Relaxed surfaces of CdSnSb2 (I-42d)

Miller indices refer to the conventional cell with roughly a = 6.6 Å, c = 13.0 Å. A slab's termination, or an adsorbate's site, needn't be the most stable one. Unless it was free, the lattice is the bulk crystal's, which may come from another functional.

A (001) slab (8 Cd, 16 Sb and 8 Sn atoms), relaxed in r2SCAN:
32
Lattice="6.5682 0 0 0 13.1364 0 0 0 27.3521" pbc="T T F"
Sb 4.402 2.357 7.074
Sb 2.167 4.211 7.074
Sn 0 9.852 8.605
Sn 0 3.284 8.772
Cd 3.755 0.535 9.054
Cd 2.813 6.033 9.054
Sb 1.568 8.212 10.345
Sb 5.001 11.493 10.345
Sb 1.546 1.578 10.472
Sb 5.022 4.99 10.472
Cd 3.284 9.852 11.913
Cd 3.284 3.284 11.967
Sn 0.01 6.629 12.143
Sn 6.558 13.076 12.143
Sb 4.926 1.668 13.676
Sb 1.642 4.9 13.676
Sb 4.926 8.346 13.676
Sb 1.642 11.359 13.676
Sn 3.274 6.629 15.21
Sn 3.294 13.076 15.21
Cd 0 3.284 15.385
Cd 0 9.852 15.439
Sb 1.738 1.578 16.881
Sb 4.831 4.99 16.881
Sb 1.716 8.212 17.007
Sb 4.852 11.493 17.007
Cd 6.097 0.535 18.299
Cd 0.471 6.033 18.299
Sn 3.284 3.284 18.58
Sn 3.284 9.852 18.747
Sb 5.451 2.357 20.278
Sb 1.118 4.211 20.278

A (323) slab (14 Cd, 28 Sb and 14 Sn atoms), relaxed in r2SCAN with the first 20 atoms held:
56
Lattice="12.2443 0 0 -5.1099 13.6127 0 0 0 25.9264" pbc="T T F"
Sb 7.022 5.048 10.965
Cd 6.122 2.377 11.182
Sb 2.657 6.504 11.396
Cd 1.762 3.831 11.602
Sb -1.694 7.966 11.818
Sn 9.646 5.284 12.021
Sb 6.195 9.417 12.226
Sn 5.285 6.738 12.441
Sb 1.825 10.862 12.644
Cd 0.925 8.191 12.861
Sb -2.54 12.318 13.075
Cd -3.436 9.645 13.28
Sb 10.463 0.168 13.497
Sn 4.448 11.099 13.7
Sb 6.108 1.619 13.905
Sn 0.088 12.552 14.12
Sb 1.737 3.064 14.323
Cd 0.837 0.393 14.539
Sb 9.616 4.52 14.754
Cd 8.721 1.847 14.959
Sb 4.641 5.985 7.319
Sb 8.569 8.6 7.393
Sb 0.576 7.784 7.53
Sn 2.791 4.101 8.283
Cd 0.105 5.25 8.557
Cd 7.075 10.544 8.647
Cd 7.07 6.671 8.665
Sb -0.627 11.607 8.831
Sn 3.117 7.776 8.921
Sb -4.955 13.342 8.934
Sn -1.477 8.927 9.141
Sb 7.946 1.049 9.376
Sb 4.521 10.155 9.855
Sb 3.583 2.163 10.156
Cd 1.871 12.204 10.172
Sn -2.503 13.11 10.316
Sb -0.887 3.579 10.562
Sn 10.407 0.818 10.694
Sb 5.252 5.967 15.212
Sn 4.28 3.259 15.469
Sb 0.645 7.591 15.633
Cd 7.969 6.547 15.709
Sn 0.064 4.809 15.777
Cd 3.348 7.853 16.062
Sb 8.739 9.158 16.06
Sb 4.42 10.408 16.447
Sb 0.095 11.874 16.878
Cd 2.859 12.619 17.236
Sb -4.344 12.912 17.2
Sn -0.962 9.179 17.48
Cd 3.369 0.261 17.631
Sn 11.389 1.406 17.87
Sb 8.656 1.623 17.869
Sn 6.892 10.319 17.952
Sb 3.509 2.99 18.233
Sb 0.71 3.729 18.39

A (116) slab (12 Cd, 24 Sb and 12 Sn atoms), relaxed in r2SCAN with the first 16 atoms held:
48
Lattice="9.2889 0 0 0 15.369 0 0 0 24.673" pbc="T T F"
Cd 0 6.948 11.11
Sn 4.644 6.948 11.11
Cd 2.322 14.632 11.11
Sn 6.967 14.632 11.11
Sb 2.329 2.047 11.603
Sb 6.96 2.059 11.597
Sb 4.651 9.743 11.597
Sb 9.282 9.732 11.603
Sn 0 2.737 13.07
Cd 4.644 2.737 13.07
Sn 2.322 10.422 13.07
Cd 6.967 10.422 13.07
Sb 0.007 5.533 13.557
Sb 4.638 5.521 13.563
Sb 2.316 13.217 13.557
Sb 6.973 13.205 13.563
Sb 0.067 3.181 7.328
Sb 2.255 10.866 7.328
Sb 4.614 2.993 7.521
Sb 6.997 10.677 7.521
Sn 5.762 0.509 7.763
Sn 5.849 8.193 7.763
Cd 8.748 0.583 7.922
Cd 2.864 8.268 7.922
Cd 7.084 3.484 9.025
Cd 4.527 11.169 9.025
Sn 2.267 3.359 9.063
Sn 0.055 11.044 9.063
Sb 6.972 6.316 9.614
Sb 4.639 14 9.614
Sb 2.304 6.173 9.687
Sb 0.018 13.858 9.687
Sn 6.925 6.01 15.088
Cd 2.333 6.103 15.114
Sn 4.686 13.694 15.088
Cd 9.278 13.788 15.114
Sb 4.897 1.137 15.447
Sb 6.714 8.821 15.447
Sb 0.142 1.346 15.607
Sb 2.18 9.031 15.607
Sn 2.66 2.433 16.403
Sn 8.951 10.117 16.403
Cd 7.081 2.577 16.576
Cd 4.53 10.261 16.576
Sb 3.279 4.86 17.573
Sb 8.332 12.545 17.573
Sb 6.154 4.962 17.651
Sb 5.457 12.647 17.651

A (101) slab (12 Cd, 24 Sb and 12 Sn atoms), relaxed in r2SCAN with the first 26 atoms held:
48
Lattice="7.9774 0 0 -2.5695 11.9716 0 0 0 31.9596" pbc="T T F"
Sn 3.989 5.405 11.585
Sn -1.285 11.391 11.585
Sb -0.037 1.819 12.326
Sb 2.667 7.805 12.326
Cd 5.273 1.221 13.05
Cd 0 7.207 13.05
Sb 3.951 3.61 13.782
Sb -1.322 9.596 13.782
Cd 1.285 3.023 14.515
Cd 3.989 9.009 14.515
Sb -0.03 5.419 15.239
Sb 2.674 11.405 15.239
Sn 5.273 4.825 15.98
Sn 0 10.811 15.98
Sb 1.255 1.245 16.712
Sb 3.959 7.231 16.712
Sn 6.558 0.641 17.445
Sn 1.285 6.627 17.445
Sb 5.236 3.04 18.185
Sb -0.037 9.026 18.185
Cd 2.569 2.443 18.91
Cd 5.273 8.429 18.91
Sb 1.247 4.832 19.642
Sb 3.951 10.818 19.642
Cd 6.558 4.245 20.375
Cd 1.285 10.231 20.375
Sb 6.737 2.877 7.634
Sb 2.044 7.253 7.978
Cd 7.559 0.379 8.22
Cd -0.525 7.786 8.942
Cd 4.39 2.215 9.032
Sb 2.546 4.581 9.238
Sb 5.541 9.939 9.376
Sn 2.736 9.293 9.948
Sn -0.027 3.606 10.106
Sb 1.404 11.939 10.722
Sb 6.637 5.971 10.898
Sb 2.608 0.623 21.087
Sb 5.208 6.674 21.179
Sn 7.898 0.166 21.83
Sn 2.488 6.053 21.838
Sb 0.904 8.342 22.449
Sn 3.933 2.57 22.606
Sb 7.087 2.774 22.778
Sb 1.716 3.97 23.707
Sn -1.636 7.642 23.719
Cd 3.041 9.495 23.667
Sb 5.518 10.453 24.138

A (211) slab (8 Cd, 16 Sb and 8 Sn atoms), relaxed in r2SCAN with the first 12 atoms held:
32
Lattice="7.9774 0 0 -0.1345 12.2435 0 0 0 25.4894" pbc="T T F"
Cd 6.558 6.107 10.771
Sb 3.892 6.978 11.121
Cd 5.273 1.732 11.487
Sb 2.607 2.598 11.849
Sn 3.854 9.601 12.204
Sb 1.18 10.477 12.57
Sn 2.569 5.226 12.92
Sb 7.873 6.107 13.274
Cd 1.285 0.851 13.636
Sb 6.596 1.722 13.986
Cd 7.843 8.72 14.352
Sb 5.176 9.586 14.714
Sb 2.643 4.361 7.417
Sn 5.466 4.789 7.476
Sb 0.951 0.101 8.059
Sb 7.51 7.836 8.681
Cd 3.319 11.633 8.776
Cd 1.98 6.609 8.996
Sn 1.314 2.707 9.308
Sb 6.563 3.439 9.696
Sn -0.008 10.301 9.954
Sb 5.35 11.324 10.538
Sn 6.552 4.272 15.163
Sb 3.831 5.341 15.488
Sn 5.281 12.23 15.786
Cd 3.176 8.129 16.026
Sb 2.8 0.949 16.091
Cd 2.018 3.586 16.723
Sb 0.72 8.677 17.17
Sn 0.907 11.404 17.195
Sb 7.441 3.555 17.828
Sb 6.862 0.73 18.18

A (101) slab (6 Cd, 12 Sb and 6 Sn atoms), relaxed in r2SCAN with the first 12 atoms held:
24
Lattice="6.5682 0 0 -3.2841 7.2701 0 0 0 31.2271" pbc="T T F"
Sb 1.642 6.487 11.593
Cd 3.284 4.303 12.317
Sb 1.651 2.115 13.05
Cd 0 7.196 13.782
Sb -1.642 5.012 14.507
Sn 0 2.819 15.247
Sb 4.917 0.631 15.98
Sn 3.284 5.713 16.712
Sb 1.642 3.52 17.453
Cd 3.284 1.336 18.177
Sb -1.633 6.418 18.91
Cd 0 4.229 19.642
Sb 2.334 5.881 7.331
Cd 2.855 3.242 8.299
Sb 1.363 0.465 8.456
Sn 0.177 5.855 9.261
Sb -1.517 3.592 10.086
Sn 0.037 1.34 10.84
Sb 4.823 2.105 20.407
Sn 3.283 7.248 21.074
Sb 1.875 4.827 21.693
Sn 3.535 2.77 22.945
Cd -0.062 6.208 23.003
Sb 1.35 0.846 23.432

A (213) slab (10 Cd, 20 Sb and 10 Sn atoms), relaxed in r2SCAN with the first 14 atoms held:
40
Lattice="7.9774 0 0 2.704 14.4359 0 0 0 26.2218" pbc="T T F"
Sn 5.273 7.978 11.135
Sb 7.94 12.712 11.446
Sn 9.262 10.219 11.742
Sb 1.247 0.505 12.05
Cd 5.273 12.46 12.35
Sb 5.244 2.749 12.647
Cd 6.558 0.266 12.957
Sb 1.255 5.003 13.258
Sn 2.569 2.507 13.565
Sb 5.236 7.242 13.875
Sn 6.558 4.749 14.172
Sb 9.225 9.471 14.479
Cd 2.569 6.99 14.78
Sb 5.244 11.715 15.077
Sb 6.737 11.964 6.805
Sb 10.591 14.054 7.614
Sb 4.001 1.684 8.288
Cd 7.435 9.888 8.34
Cd 4.368 11.973 8.335
Sn 8.009 13.633 8.74
Sb 4.263 6.286 9.169
Sn 1.391 1.338 9.325
Sb 7.969 3.719 9.885
Cd 5.073 3.71 9.953
Cd 1.826 5.761 10.329
Sb 8.011 8.109 10.335
Sb 3.955 10.507 10.766
Cd 6.566 9.236 15.406
Sb 8.966 13.918 15.684
Sn 2.519 11.523 15.948
Sb 2.599 1.509 16.261
Cd 7.828 1.582 16.624
Sb 6.595 4.172 16.983
Cd 3.82 3.811 17.098
Sn 6.477 13.391 17.122
Sb 2.618 6.243 17.651
Sn 7.864 6.645 17.748
Sn 4.04 8.642 17.868
Sb 7.312 9.311 18.297
Sb 1.96 10.441 18.591

A (100) slab (8 Cd, 16 Sb and 8 Sn atoms), relaxed in r2SCAN:
32
Lattice="6.5682 0 0 0 12.9721 0 0 0 27.5349" pbc="T T F"
Sb 5.387 12.156 7.04
Sb 0.976 1.113 7.233
Sn 6.022 3.353 8.467
Sn 3.259 0.114 8.821
Cd 6.224 10.363 8.961
Cd 3.274 6.196 9.83
Sb 5.103 8.148 10.441
Sb 4.837 1.734 10.526
Sb 1.363 4.383 10.474
Sb 1.839 11.23 10.465
Cd 0.009 12.939 11.839
Sn 0.073 6.341 12.105
Sn 3.37 9.624 12.209
Cd 3.241 3.165 12.293
Sb 5.022 11.402 13.712
Sb 1.551 1.444 13.757
Sb 4.83 4.916 13.823
Sb 1.733 7.93 13.778
Cd 0.043 9.651 15.242
Sn 6.483 3.138 15.326
Sn 3.211 12.827 15.43
Cd 3.275 6.453 15.696
Sb 5.015 8.22 17.009
Sb 4.75 1.662 17.094
Sb 1.445 4.744 17.07
Sb 1.921 10.869 17.061
Cd 0.01 12.682 17.705
Cd 3.628 3.877 18.574
Sn 0.026 6.6 18.714
Sn 3.831 9.839 19.068
Sb 2.308 7.599 20.302
Sb 4.466 5.67 20.495
